Sr2Al2Te5 (P-3m1)

This crystal was derived from Ca2Al2Se5 (P-3m1; itself a constructed crystal) by replacing Se by Te, then replacing Ca by Sr.

Structure relaxed by r2SCAN+D3(BJ) in the program VASP. Also run on that structure: the hybrid HSE06+D3(BJ) (VASP) and the hybrid HSE12s (VASP). Relaxed separately: rev-vdW-DF2 (VASP).

Computing times, on virtual CPUs of a shared Intel Xeon server
Method | k-points | One run
r2SCAN+D3(BJ) (VASP) | 7×7×2 | not given
r2SCAN+D3(BJ) (GPAW) | 7×7×2 | 3.9 min on 6 CPUs
rev-vdW-DF2 (VASP) | 7×7×2 | not given
r2SCAN (GPAW) | 7×7×2 | 5.6 min on 2 CPUs
HSE06+D3(BJ) (VASP) | 8×8×2 | not given
HSE12s (VASP) | 4×4×1 | not given
One run is the wall time to compute the 9-atom cell from scratch, at fixed geometry with those k-points, plus any analysis of its bands, orbitals and charges, which differs between methods. HSE06+D3(BJ) (VASP) takes its exact exchange from every second k-point along each axis.

Spin-orbit coupling is left out of the properties listed below, though the crystal holds Te. HSE12s is a refit of the screened hybrid HSE06, with more exact exchange of half the range.

The crystal is trigonal (P-3m1). Its primitive cell in fractional coordinates:
a, b, c = 4.412, 4.412, 18.659 Å; α, β, γ = 90°, 90°, 120°
Al 0.3333 0.6667 0.6522
Al 0.6667 0.3333 0.3478
Sr 0.3333 0.6667 0.1091
Sr 0.6667 0.3333 0.8909
Te 0 0 0
Te 0.3333 0.6667 0.4061
Te 0.6667 0.3333 0.5939
Te 0.3333 0.6667 0.7863
Te 0.6667 0.3333 0.2137

Sr has 6 Te at 3.21 to 3.26 Å; Al has 4 Te at 2.50 to 2.77 Å.

Property | Method and value
Band gap (eV) | r2SCAN+D3(BJ) gives 0.61, HSE06+D3(BJ) gives 0.88, rev-vdW-DF2 gives 0.11, HSE12s gives 0.87
Formation energy (eV/atom) | r2SCAN+D3(BJ) gives −1.088, rev-vdW-DF2 gives −0.929
Volume per atom (Å³) | r2SCAN+D3(BJ) gives 34.95, rev-vdW-DF2 gives 35.16
Harmonic-mean electron mass (m_e) | r2SCAN+D3(BJ) gives 0.173
Harmonic-mean hole mass (m_e) | r2SCAN+D3(BJ) gives 0.53

In r2SCAN+D3(BJ) the gap is direct; the valence edge is mainly Te p; the conduction edge is mainly Al s and Te s.